Relaxed structures: SrBiO3

In SrBiO3, a fraction x of the Bi atoms was replaced by Sb. Every composition used one cell of 10 atoms with 2 of these sites, and the atoms and the lattice relaxed.

SrBiO3 (R-3), relaxed in BEEF-vdW (VASP):
{"group": "R-3", "cell": {"a": 6.194, "c": 14.846}, "sites": [["Bi", "3a", 0, 0, 0], ["Bi", "3b", 0, 0, 0.5], ["O", "18f", 0.0249, 0.4171, 0.7517], ["Sr", "6c", 0, 0, 0.2375]]}

SrBiO3 (R-3), relaxed in PBEsol+D3(BJ) (SIESTA):
{"group": "R-3", "cell": {"a": 6.123, "c": 14.483}, "sites": [["Bi", "3a", 0, 0, 0], ["Bi", "3b", 0, 0, 0.5], ["O", "18f", 0.0261, 0.4126, 0.754], ["Sr", "6c", 0, 0, 0.2355]]}

Sr2BiSbO6 (R-3), relaxed in BEEF-vdW (VASP):
{"group": "R-3", "cell": {"a": 6.084, "c": 14.441}, "sites": [["Bi", "3b", 0, 0, 0.5], ["O", "18f", 0.036, 0.4308, 0.748], ["Sb", "3a", 0, 0, 0], ["Sr", "6c", 0, 0, 0.2406]]}

Sr2BiSbO6 (R-3), relaxed in PBEsol+D3(BJ) (SIESTA):
{"group": "R-3", "cell": {"a": 6.025, "c": 14.066}, "sites": [["Bi", "3b", 0, 0, 0.5], ["O", "18f", 0.0359, 0.4244, 0.75], ["Sb", "3a", 0, 0, 0], ["Sr", "6c", 0, 0, 0.24]]}

SrSbO3 (R-3), unstable to distortion according to a learned potential, relaxed in PBEsol (our DFT code):
{"group": "R-3", "cell": {"a": 5.926, "c": 14.076}, "sites": [["O", "18f", 0.0265, 0.4321, 0.7491], ["Sb", "3a", 0, 0, 0], ["Sb", "3b", 0, 0, 0.5], ["Sr", "6c", 0, 0, 0.2435]]}

SrSbO3 (R-3), unstable to distortion according to a learned potential, relaxed in r2SCAN (our DFT code):
{"group": "R-3", "cell": {"a": 5.935, "c": 14.113}, "sites": [["O", "18f", 0.027, 0.436, 0.7482], ["Sb", "3a", 0, 0, 0], ["Sb", "3b", 0, 0, 0.5], ["Sr", "6c", 0, 0, 0.2449]]}

SrSbO3 (R-3), unstable to distortion according to a learned potential, relaxed in BEEF-vdW (VASP):
{"group": "R-3", "cell": {"a": 6.002, "c": 14.334}, "sites": [["O", "18f", 0.0258, 0.4346, 0.7483], ["Sb", "3a", 0, 0, 0], ["Sb", "3b", 0, 0, 0.5], ["Sr", "6c", 0, 0, 0.2446]]}
